Relaxed crystal structures

Cu3AgPO2 (Amm2), relaxed in r2SCAN+rVV10:
{"group": "Amm2", "cell": {"a": 5.389, "b": 2.783, "c": 11.7}, "sites": [["Cu", "2a", 0, 0, 0], ["Cu", "4c", 0.2404, 0, 0.3568], ["Ag", "2b", 0.5, 0, 0.0095], ["P", "2a", 0, 0, 0.6486], ["O", "4c", 0.2377, 0, 0.7233]]}

Cu3AgPO2 (P3m1), relaxed in r2SCAN+rVV10:
{"group": "P3m1", "cell": {"a": 5.334, "c": 7.017}, "sites": [["O", "3d", 0.1596, 0.8404, 0], ["P", "1a", 0, 0, 0.0563], ["O", "1a", 0, 0, 0.2839], ["Ag", "1b", "1/3", "2/3", 0.382], ["Ag", "1c", "2/3", "1/3", 0.1204], ["Cu", "3d", 0.8258, 0.1742, 0.4482], ["Cu", "3d", 0.1715, 0.8285, 0.7161], ["P", "1c", "2/3", "1/3", 0.6905]]}

Cu3AgPO2 (P1), relaxed in r2SCAN+rVV10:
{"group": "P1", "cell": {"a": 5.107, "b": 5.062, "c": 43.759, "alpha": 87.83, "beta": 88.04, "gamma": 60.13}, "sites": [["O", "1a", 0.167, 0.167, 0.0456], ["O", "1a", 0.7987, -0.0272, 0.0478], ["O", "1a", 0.3576, 0.602, 0.0526], ["P", "1a", 0.1005, -0.0784, 0.0593], ["O", "1a", 0.0715, -0.0395, 0.0953], ["P", "1a", 0.1267, 0.1851, 0.1154], ["O", "1a", 0.8675, 0.5016, 0.1112], ["O", "1a", 0.4419, 0.127, 0.1109], ["O", "1a", 1.1147, 0.0414, 0.1488], ["Cu", "1a", 0.6948, 0.8206, 0.1408], ["P", "1a", 0.8549, 0.2176, 0.1747], ["O", "1a", 0.777, 0.5432, 0.1739], ["O", "1a", 0.6159, 0.1377, 0.1694], ["O", "1a", 0.0272, 0.0644, 0.2057], ["P", "1a", 0.0803, 0.2289, 0.2337], ["O", "1a", 0.8336, 0.5525, 0.2333], ["O", "1a", 0.402, 0.1544, 0.2337], ["O", "1a", 1.0369, 0.0479, 0.2631], ["Cu", "1a", 0.6463, 0.8466, 0.264], ["P", "1a", 0.8291, 0.2188, 0.2933], ["O", "1a", 0.7874, 0.5308, 0.2945], ["O", "1a", 0.5643, 0.1693, 0.2922], ["O", "1a", 0.0389, 0.0153, 0.3203], ["P", "1a", 0.2037, 0.0412, 0.3494], ["O", "1a", 1.1317, 0.3585, 0.3558], ["O", "1a", 0.5257, -0.199, 0.3466], ["O", "1a", 1.0424, -0.0613, 0.3761], ["P", "1a", 0.088, -0.0767, 0.4124], ["O", "1a", 0.3933, -0.1006, 0.4187], ["O", "1a", 0.8265, 0.2192, 0.4244], ["O", "1a", 0.0752, 0.641, 0.4234], ["Ag", "1a", 0.7636, 0.6046, 0.3877], ["Ag", "1a", 0.4411, -0.1004, 0.4711], ["Ag", "1a", 0.7569, 0.2404, 0.4742], ["Ag", "1a", 0.1001, 0.5586, 0.4734], ["Ag", "1a", 0.094, -0.1112, 0.5249], ["Ag", "1a", 0.422, 0.2195, 0.5249], ["Ag", "1a", 0.7544, 0.561, 0.525], ["Ag", "1a", 0.7477, -0.122, 0.5785], ["Ag", "1a", 0.0814, 0.2152, 0.578], ["Ag", "1a", 0.4165, 0.5445, 0.5781], ["Cu", "1a", 0.2419, -0.1115, 0.629], ["Cu", "1a", 0.7337, -0.0908, 0.6358], ["Cu", "1a", 0.231, 0.3967, 0.6297], ["Cu", "1a", 0.7388, 0.4033, 0.6289], ["P", "1a", 0.561, 0.215, 0.6788], ["Cu", "1a", 1.058, 0.2024, 0.6763], ["Cu", "1a", 0.5651, 0.6967, 0.6784], ["Cu", "1a", 1.0787, 0.6866, 0.6789], ["Cu", "1a", 0.3794, 0.0457, 0.7229], ["Cu", "1a", 0.8805, 0.0369, 0.7235], ["Cu", "1a", 0.3812, 0.5444, 0.7264], ["Cu", "1a", 0.8818, 0.535, 0.7271], ["Cu", "1a", 0.1864, -0.1095, 0.7708], ["Cu", "1a", 0.6962, -0.1193, 0.7719], ["Cu", "1a", 0.2068, 0.3781, 0.7731], ["P", "1a", 0.6991, 0.3716, 0.7721], ["Cu", "1a", 0.5153, 0.1903, 0.8205], ["Cu", "1a", 1.0155, 0.1973, 0.8181], ["Cu", "1a", 0.5124, 0.6929, 0.8168], ["Cu", "1a", 1.0152, 0.6972, 0.8202], ["Cu", "1a", 0.3226, 0.0125, 0.8658], ["P", "1a", 0.8342, 0.0168, 0.8656], ["Cu", "1a", 0.3287, 0.516, 0.8669], ["Cu", "1a", 0.8299, 0.5138, 0.8651], ["Cu", "1a", 0.1655, -0.1695, 0.9148], ["Cu", "1a", 0.664, -0.1631, 0.9113], ["Cu", "1a", 0.1577, 0.3372, 0.914], ["Cu", "1a", 0.6611, 0.3407, 0.9118], ["Cu", "1a", 0.5027, 0.1614, 0.9575], ["P", "1a", 0.9857, 0.1504, 0.9573], ["Cu", "1a", 0.5002, 0.6553, 0.9618], ["Cu", "1a", 0.9927, 0.6372, 0.9631], ["Cu", "1a", 0.263, 0.0749, 0.001], ["Cu", "1a", 0.7855, 0.0577, 0.003], ["Cu", "1a", 0.295, 0.5362, 0.0091], ["Ag", "1a", 0.7567, 0.585, 0.0223]]}

Cu7P (Fm-3m), no spin, relaxed in r2SCAN+rVV10:
{"group": "Fm-3m", "cell": {"a": 7.155}, "sites": [["P", "4a", 0, 0, 0], ["Cu", "4b", 0.5, 0.5, 0.5], ["Cu", "24d", 0, 0.25, 0.25]]}

Cu3AgPO2 (P1), relaxed in r2SCAN+rVV10:
{"group": "P1", "cell": {"a": 5.12, "b": 5.126, "c": 43.617, "alpha": 89.01, "beta": 88.85, "gamma": 59.6}, "sites": [["O", "1a", 0.167, 0.167, 0.0456], ["O", "1a", 0.7996, -0.0244, 0.0476], ["O", "1a", 0.3612, 0.6059, 0.0519], ["P", "1a", 0.103, -0.0754, 0.0588], ["O", "1a", 0.0781, -0.0364, 0.0951], ["P", "1a", 0.1319, 0.1844, 0.1158], ["O", "1a", 0.8742, 0.501, 0.1119], ["O", "1a", 0.4491, 0.1227, 0.1124], ["O", "1a", 0.1145, 0.0444, 0.1489], ["Cu", "1a", 0.7, 0.8153, 0.1421], ["P", "1a", 0.8607, 0.2158, 0.1753], ["O", "1a", 0.7665, 0.5423, 0.1748], ["O", "1a", 0.6287, 0.125, 0.1716], ["O", "1a", 0.051, 0.0657, 0.2057], ["P", "1a", 0.0935, 0.2233, 0.235], ["O", "1a", 0.85, 0.5474, 0.235], ["O", "1a", 0.4161, 0.143, 0.2375], ["O", "1a", 0.0319, 0.0451, 0.2627], ["Cu", "1a", 0.6601, 0.8289, 0.2671], ["P", "1a", 0.8545, 0.1976, 0.2946], ["O", "1a", 0.7943, 0.5127, 0.2971], ["O", "1a", 0.5981, 0.1367, 0.2967], ["O", "1a", 0.1113, -0.015, 0.3181], ["P", "1a", 0.1999, 0.0165, 0.3519], ["O", "1a", 0.0589, 0.3371, 0.3618], ["O", "1a", 0.5339, -0.1807, 0.3544], ["O", "1a", 0.0417, -0.1336, 0.3719], ["P", "1a", 0.0495, -0.1181, 0.4084], ["O", "1a", 0.3685, -0.184, 0.4164], ["O", "1a", 0.8063, 0.2036, 0.4173], ["O", "1a", -0.0181, 0.6451, 0.4207], ["Cu", "1a", 0.7143, 0.5524, 0.3891], ["Ag", "1a", 0.4069, -0.1221, 0.4687], ["Ag", "1a", 0.7277, 0.2192, 0.4698], ["Ag", "1a", 0.073, 0.5342, 0.4707], ["Ag", "1a", 0.0591, -0.1258, 0.5218], ["Ag", "1a", 0.3995, 0.1964, 0.5214], ["Ag", "1a", 0.725, 0.5446, 0.5218], ["Ag", "1a", 0.7207, -0.1323, 0.5763], ["Ag", "1a", 0.0482, 0.2112, 0.5742], ["Ag", "1a", 0.3913, 0.5204, 0.5736], ["Ag", "1a", 0.144, -0.14, 0.6264], ["P", "1a", 0.6573, -0.1434, 0.6364], ["Cu", "1a", 0.2106, 0.3293, 0.6289], ["Cu", "1a", 0.6838, 0.3919, 0.6286], ["Cu", "1a", 0.5069, 0.1914, 0.6776], ["Cu", "1a", 0.0027, 0.1892, 0.6785], ["Cu", "1a", 0.4988, 0.6817, 0.679], ["Cu", "1a", 0.0006, 0.6799, 0.6789], ["Cu", "1a", 0.3326, 0.0178, 0.7242], ["Cu", "1a", 0.8323, 0.0151, 0.7248], ["Cu", "1a", 0.3293, 0.5149, 0.725], ["Cu", "1a", 0.8299, 0.5134, 0.7262], ["Cu", "1a", 0.158, -0.1495, 0.7713], ["Cu", "1a", 0.6609, -0.1473, 0.772], ["Cu", "1a", 0.1633, 0.3499, 0.7725], ["P", "1a", 0.6604, 0.3426, 0.7719], ["Cu", "1a", 0.4857, 0.1729, 0.8198], ["Cu", "1a", -0.0127, 0.175, 0.818], ["Cu", "1a", 0.4871, 0.6717, 0.8171], ["Cu", "1a", -0.0133, 0.6764, 0.8203], ["Cu", "1a", 0.3072, -0.0029, 0.8656], ["P", "1a", 0.8159, 0.0031, 0.8654], ["Cu", "1a", 0.3105, 0.5017, 0.8667], ["Cu", "1a", 0.8132, 0.4963, 0.8651], ["Cu", "1a", 0.1519, -0.1762, 0.9144], ["Cu", "1a", 0.6522, -0.1717, 0.911], ["Cu", "1a", 0.1452, 0.3287, 0.9138], ["Cu", "1a", 0.6478, 0.3331, 0.9116], ["Cu", "1a", 0.4962, 0.1597, 0.9573], ["P", "1a", 0.9777, 0.1475, 0.9571], ["Cu", "1a", 0.4919, 0.6548, 0.9612], ["Cu", "1a", 0.9847, 0.6346, 0.9625], ["Cu", "1a", 0.2611, 0.0748, 0.0008], ["Cu", "1a", 0.7861, 0.0529, 0.0027], ["Cu", "1a", 0.2958, 0.5339, 0.0082], ["Ag", "1a", 0.7582, 0.5857, 0.0214]]}

Cu3AgPO2 (P1), relaxed in r2SCAN+rVV10:
{"group": "P1", "cell": {"a": 4.929, "b": 4.454, "c": 37.397, "alpha": 88.62, "beta": 82.55, "gamma": 87.91}, "sites": [["O", "1a", 0.028, 0, 0.0147], ["O", "1a", 1.053, 0.5046, 0.9886], ["P", "1a", 0.0896, 0.3325, 0.0254], ["P", "1a", 0.9931, 0.8464, 0.9774], ["O", "1a", 0.3813, 0.3583, 0.0316], ["O", "1a", 0.8728, 0.4233, 0.0554], ["O", "1a", 0.7014, 0.8896, 0.971], ["O", "1a", 0.21, 0.9402, 0.9482], ["Cu", "1a", 0.5518, 0.1971, 0.0714], ["Cu", "1a", 0.5452, 0.7272, 0.9311], ["O", "1a", 0.0536, 0.3991, 0.1288], ["O", "1a", 0.0523, 0.8934, 0.1549], ["P", "1a", 0.0104, 0.0639, 0.1175], ["O", "1a", 0.7189, 1.0293, 0.1119], ["O", "1a", 0.2311, 0.9714, 0.0883], ["P", "1a", 0.1431, 0.5515, 0.1635], ["O", "1a", 0.4431, 0.5202, 0.1642], ["O", "1a", 0.9569, 0.4569, 0.1967], ["O", "1a", 1.0134, 0.9445, 0.875], ["O", "1a", 1.0654, 0.4468, 0.8482], ["P", "1a", 1.0918, 0.6064, 0.8852], ["O", "1a", 0.3845, 0.5744, 0.8916], ["O", "1a", 0.8789, 0.5063, 0.915], ["P", "1a", 0.9703, 0.1214, 0.8384], ["O", "1a", 0.6792, 1.1328, 0.8325], ["O", "1a", 0.1765, 1.0121, 0.808], ["Ag", "1a", 0.5275, 1.0363, 0.1968], ["Cu", "1a", 0.313, 0.7355, 0.2543], ["Cu", "1a", 0.8205, 0.7243, 0.2441], ["Cu", "1a", 0.067, 0.2307, 0.2444], ["Cu", "1a", 0.5488, 0.2056, 0.2602], ["P", "1a", 0.3857, 0.9461, 0.3139], ["Cu", "1a", 0.9031, 0.9719, 0.3034], ["Cu", "1a", 0.157, 0.4397, 0.3066], ["Cu", "1a", 0.6638, 0.4985, 0.3072], ["Cu", "1a", 0.3553, 0.2729, 0.3633], ["Cu", "1a", 0.8523, 0.2849, 0.3636], ["Cu", "1a", 0.0953, 0.7746, 0.3635], ["Cu", "1a", 0.6021, 0.7802, 0.364], ["Cu", "1a", 0.3092, 0.5873, 0.4196], ["P", "1a", 0.8117, 0.5971, 0.4185], ["Cu", "1a", 0.0608, 0.0958, 0.4198], ["Cu", "1a", 0.5579, 0.0817, 0.4198], ["Cu", "1a", 0.2711, 0.9005, 0.4768], ["Cu", "1a", 0.7754, 0.8899, 0.4752], ["Cu", "1a", 0.032, 0.3972, 0.4757], ["Cu", "1a", 0.5301, 0.3963, 0.4745], ["Cu", "1a", 0.242, 0.2116, 0.5308], ["Cu", "1a", 0.7417, 0.2083, 0.5293], ["Cu", "1a", -0.019, 0.7093, 0.5324], ["Cu", "1a", 0.4803, 0.7085, 0.5308], ["Cu", "1a", 0.1903, 0.5426, 0.5899], ["P", "1a", 0.6786, 0.4993, 0.5825], ["Cu", "1a", -0.0457, 0.053, 0.5868], ["Cu", "1a", 0.4567, 0.0155, 0.5872], ["Ag", "1a", 0.1532, 0.169, 0.6472], ["Ag", "1a", 0.7733, 0.6847, 0.6444], ["Ag", "1a", 0.611, 0.1703, 0.6886], ["Ag", "1a", 0.245, 0.6656, 0.6875], ["Ag", "1a", 0.0765, 0.1613, 0.7278], ["Ag", "1a", 0.7024, 0.6645, 0.7283], ["Ag", "1a", 0.5803, 0.1704, 0.7736], ["Ag", "1a", 0.1554, 0.6392, 0.7684]]}

Cu3AgPO2 (P1), relaxed in r2SCAN+rVV10:
{"group": "P1", "cell": {"a": 4.945, "b": 4.477, "c": 45.202, "alpha": 90.92, "beta": 90.29, "gamma": 89.79}, "sites": [["O", "1a", 0.497, 0.11, 0.8645], ["P", "1a", 0.8019, 0.0991, 0.8658], ["O", "1a", 0.9074, 0.4371, 0.8748], ["O", "1a", 0.8902, 0.9417, 0.8965], ["P", "1a", 0.9692, 0.6099, 0.9055], ["O", "1a", 0.2673, 0.5831, 0.9106], ["O", "1a", 0.7823, 0.517, 0.9295], ["Cu", "1a", 0.4732, 0.7445, 0.9431], ["O", "1a", 0.1617, 0.9645, 0.9568], ["O", "1a", 0.6775, 0.9112, 0.9756], ["P", "1a", 0.9744, 0.8773, 0.981], ["O", "1a", 0.0451, 0.543, 0.99], ["O", "1a", 0.0457, 0.0464, 0.0113], ["P", "1a", 0.1167, 0.3831, 0.0203], ["O", "1a", 0.4136, 0.4178, 0.0255], ["O", "1a", 0.9289, 0.4783, 0.0445], ["Cu", "1a", 0.6194, 0.2603, 0.058], ["O", "1a", 0.3095, 1.0436, 0.0714], ["O", "1a", 0.8247, 0.1012, 0.0903], ["P", "1a", 0.1214, 0.1378, 0.0957], ["O", "1a", 0.1894, 0.475, 0.1047], ["O", "1a", 0.1945, 0.9784, 0.1259], ["P", "1a", 0.2628, 0.6436, 0.135], ["O", "1a", 0.5594, 0.6057, 0.1403], ["O", "1a", 0.0748, 0.5594, 0.1593], ["Cu", "1a", 0.7635, 0.781, 0.1725], ["O", "1a", 0.4513, 0.9968, 0.1858], ["O", "1a", 0.9648, 0.9688, 0.2042], ["P", "1a", 0.2594, 0.9217, 0.21], ["O", "1a", 0.3092, 0.5858, 0.2201], ["O", "1a", 0.3397, 1.0908, 0.2402], ["P", "1a", 0.4123, 0.4321, 0.2502], ["O", "1a", 0.7192, 0.465, 0.2516], ["Cu", "1a", 0.2747, 0.4916, 0.2964], ["Cu", "1a", 0.7825, 0.4933, 0.295], ["Cu", "1a", 0.0277, 0.9917, 0.3002], ["Cu", "1a", 0.5247, 0.9919, 0.3003], ["Cu", "1a", 0.2786, 0.8298, 0.3446], ["P", "1a", 0.7763, 0.7836, 0.3403], ["Cu", "1a", 0.0334, 0.3344, 0.3427], ["Cu", "1a", 0.527, 0.3305, 0.3431], ["Cu", "1a", 0.2847, 0.1489, 0.3899], ["Cu", "1a", 0.7853, 0.1242, 0.3866], ["Cu", "1a", 0.035, 0.6356, 0.3891], ["Cu", "1a", 0.5334, 0.6371, 0.3891], ["Cu", "1a", 0.2874, 0.4738, 0.4354], ["Cu", "1a", 0.7871, 0.4513, 0.4328], ["Cu", "1a", 0.0348, 0.9634, 0.4338], ["Cu", "1a", 0.5397, 0.9634, 0.4338], ["P", "1a", 0.2912, 0.7925, 0.4803], ["Cu", "1a", 0.7913, 0.778, 0.4793], ["Cu", "1a", 0.0371, 0.2783, 0.4797], ["Cu", "1a", 0.544, 0.2798, 0.4797], ["Cu", "1a", 0.2942, 0.1039, 0.5254], ["Cu", "1a", 0.7935, 0.1136, 0.5264], ["Cu", "1a", 0.0441, 0.6084, 0.525], ["Cu", "1a", 0.5472, 0.6093, 0.525], ["Cu", "1a", 0.3011, 0.4387, 0.5695], ["Cu", "1a", 0.8009, 0.4411, 0.5707], ["Cu", "1a", 0.0449, 0.9402, 0.571], ["Cu", "1a", 0.5466, 0.9389, 0.5716], ["P", "1a", 0.2864, 0.7471, 0.6129], ["Cu", "1a", 0.8025, 0.7869, 0.6187], ["Cu", "1a", 0.0591, 0.2698, 0.617], ["Cu", "1a", 0.5569, 0.29, 0.6164], ["Ag", "1a", 0.445, 0.9384, 0.6637], ["Ag", "1a", 0.813, 0.4291, 0.666], ["Ag", "1a", 0.9588, 0.9363, 0.698], ["Ag", "1a", 0.3129, 0.4383, 0.6987], ["Ag", "1a", 0.4614, 0.9433, 0.7308], ["Ag", "1a", 0.8162, 0.4427, 0.7316], ["Ag", "1a", 0.9697, 0.9482, 0.7647], ["Ag", "1a", 0.3245, 0.4478, 0.7665], ["Ag", "1a", 0.4772, 0.95, 0.7983], ["Ag", "1a", 0.8268, 0.4545, 0.7989], ["Cu", "1a", 0.9958, 0.9544, 0.8239], ["Ag", "1a", 0.3193, 0.4661, 0.8329]]}

Cu3AgPO2 (P1), relaxed in r2SCAN+rVV10:
{"group": "P1", "cell": {"a": 5.02, "b": 4.464, "c": 36.989, "alpha": 88.24, "beta": 90.56, "gamma": 89.74}, "sites": [["O", "1a", 0.989, 0.981, 0.806], ["O", "1a", 0.5256, 0.0419, 0.8322], ["P", "1a", 0.8178, 0.0639, 0.8373], ["O", "1a", 0.9031, 0.3989, 0.8468], ["O", "1a", 0.916, 0.8928, 0.8736], ["P", "1a", 0.9721, 0.5504, 0.8845], ["O", "1a", 0.262, 0.5014, 0.892], ["O", "1a", 0.7784, 0.4548, 0.913], ["Cu", "1a", 0.4712, 0.6663, 0.9301], ["O", "1a", 0.1631, 0.8754, 0.9473], ["O", "1a", 0.6798, 0.8306, 0.9686], ["P", "1a", 0.9703, 0.7823, 0.976], ["O", "1a", 0.0272, 0.4403, 0.9873], ["O", "1a", 0.0405, -0.0664, 0.0134], ["P", "1a", 0.099, 0.2691, 0.0246], ["O", "1a", 0.3899, 0.312, 0.0318], ["O", "1a", 0.9074, 0.3482, 0.0536], ["Cu", "1a", 0.6003, 0.1285, 0.0702], ["O", "1a", 0.2919, 0.9106, 0.0868], ["O", "1a", 0.8104, -0.0532, 0.1091], ["P", "1a", 0.1022, -0.0117, 0.1159], ["O", "1a", 0.1672, 0.3223, 0.1273], ["O", "1a", 0.18, 0.8157, 0.153], ["P", "1a", 0.1664, 0.472, 0.166], ["O", "1a", 0.4164, 0.3976, 0.1864], ["O", "1a", 0.9127, 0.4106, 0.1854], ["Cu", "1a", 0.4097, 0.3732, 0.2406], ["Cu", "1a", 0.9223, 0.3717, 0.2402], ["P", "1a", 0.1651, -0.1086, 0.2472], ["Ag", "1a", 0.6646, -0.1276, 0.2289], ["Cu", "1a", 0.425, 0.686, 0.2955], ["Cu", "1a", 0.9181, 0.6856, 0.2957], ["Cu", "1a", 0.1725, 0.1885, 0.2972], ["Cu", "1a", 0.6719, 0.1911, 0.2957], ["Cu", "1a", 0.4287, 0.0004, 0.3516], ["Cu", "1a", 0.9248, 0.0016, 0.3515], ["Cu", "1a", 0.177, 0.5, 0.3516], ["Cu", "1a", 0.6761, 0.5022, 0.3508], ["Cu", "1a", 0.4331, 0.3131, 0.4065], ["Cu", "1a", 0.9311, 0.3142, 0.4065], ["Cu", "1a", 0.1813, 0.8123, 0.4066], ["Cu", "1a", 0.6824, 0.8118, 0.4065], ["Cu", "1a", 0.4365, 0.6249, 0.4616], ["Cu", "1a", 0.9363, 0.6248, 0.4624], ["Cu", "1a", 0.186, 0.1256, 0.4614], ["Cu", "1a", 0.6886, 0.1239, 0.4615], ["Cu", "1a", 0.4428, -0.0627, 0.5159], ["Cu", "1a", 0.943, -0.0632, 0.5175], ["Cu", "1a", 0.19, 0.4403, 0.5172], ["Cu", "1a", 0.6917, 0.4397, 0.5175], ["P", "1a", 0.441, 0.2341, 0.5671], ["Cu", "1a", 0.944, 0.272, 0.5739], ["Cu", "1a", 0.2063, 0.7677, 0.5742], ["Cu", "1a", 0.6969, 0.7807, 0.5751], ["P", "1a", 0.963, 0.5989, 0.6231], ["Ag", "1a", 0.455, 0.6199, 0.6433], ["Ag", "1a", 0.8386, 0.0995, 0.6479], ["Ag", "1a", 0.9955, 0.5984, 0.6922], ["Ag", "1a", 0.3495, 0.1027, 0.6914], ["Ag", "1a", 0.4994, 0.5929, 0.7301], ["Ag", "1a", 0.8464, 0.0911, 0.73], ["Ag", "1a", 0.9985, 0.5727, 0.7693], ["Ag", "1a", 0.3844, 0.0891, 0.7728]]}

Cu3AgPO2 (P-1), relaxed in r2SCAN+rVV10:
{"group": "P-1", "cell": {"a": 4.1, "b": 4.407, "c": 29.591, "alpha": 88.65, "beta": 87.45, "gamma": 89.27}, "sites": [["Cu", "2i", 0.0684, 0.1422, 0.2913], ["Cu", "2i", 0.2024, 0.1236, 0.6326], ["Cu", "2i", 0.223, 0.6471, 0.5823], ["Cu", "2i", 0.2359, 0.1548, 0.543], ["Cu", "2i", 0.2507, 0.6657, 0.4986], ["Cu", "2i", 0.2637, 0.1753, 0.4577], ["Cu", "2i", 0.2776, 0.6935, 0.4139], ["Cu", "2i", 0.2891, 0.1911, 0.3705], ["Cu", "2i", 0.308, 0.6728, 0.3257], ["Ag", "2i", 0.2325, 0.7438, 0.0653], ["Ag", "2i", 0.2486, 0.251, 0.9997], ["Ag", "2i", 0.2738, 0.7632, 0.9358], ["P", "2i", 0.1682, 0.6485, 0.2197], ["P", "2i", 0.2215, 0.5996, 0.6591], ["P", "2i", 0.2955, 0.2783, 0.8466], ["O", "2i", 0.0226, 0.6167, 0.7631], ["O", "2i", 0.0606, 0.1394, 0.8102], ["O", "2i", 0.0936, 0.4964, 0.8743], ["O", "2i", 0.3188, 0.8388, 0.2554], ["O", "2i", 0.4494, 0.5349, 0.1856], ["O", "2i", 0.4775, 0.0324, 0.8704]]}
